Relaxed crystal structures

LaAlBr (P-3m1), relaxed in r2SCAN+rVV10:
{"group": "P-3m1", "cell": {"a": 4.366, "c": 11.014}, "sites": [["La", "2c", 0, 0, 0.202], ["Al", "2d", "1/3", "2/3", 0.0191], ["Br", "2d", "1/3", "2/3", 0.6353]]}

BiPdTe (P-3m1), relaxed in r2SCAN+rVV10:
{"group": "P-3m1", "cell": {"a": 4.104, "c": 10.5}, "sites": [["Pd", "2c", 0, 0, 0.26], ["Bi", "2d", "1/3", "2/3", 0.1233], ["Te", "2d", "1/3", "2/3", 0.619]]}

LaGeI (P-3m1), relaxed in LDA:
{"group": "P-3m1", "cell": {"a": 4.306, "c": 11.347}, "sites": [["La", "2c", 0, 0, 0.1778], ["Ge", "2d", "1/3", "2/3", 0.0104], ["I", "2d", "1/3", "2/3", 0.6409]]}

LaSiBr (P-3m1), relaxed in LDA:
{"group": "P-3m1", "cell": {"a": 4.087, "c": 10.784}, "sites": [["La", "2c", 0, 0, 0.19], ["Si", "2d", "1/3", "2/3", 0.0061], ["Br", "2d", "1/3", "2/3", 0.6354]]}

CaSiBr (P-3m1), relaxed in LDA:
{"group": "P-3m1", "cell": {"a": 3.931, "c": 10.907}, "sites": [["Ca", "2c", 0, 0, 0.2125], ["Si", "2d", "1/3", "2/3", 0.0353], ["Br", "2d", "1/3", "2/3", 0.6379]]}

La2Br (P-3m1), relaxed in r2SCAN+rVV10:
{"group": "P-3m1", "cell": {"a": 3.966, "c": 16.151}, "sites": [["La", "2c", 0, 0, 0.279], ["La", "2d", "1/3", "2/3", 0.0935], ["Br", "2d", "1/3", "2/3", 0.5965]]}

BiPdTe (P-3m1), relaxed in LDA:
{"group": "P-3m1", "cell": {"a": 4.048, "c": 10.327}, "sites": [["Pd", "2c", 0, 0, 0.2619], ["Bi", "2d", "1/3", "2/3", 0.1228], ["Te", "2d", "1/3", "2/3", 0.6163]]}
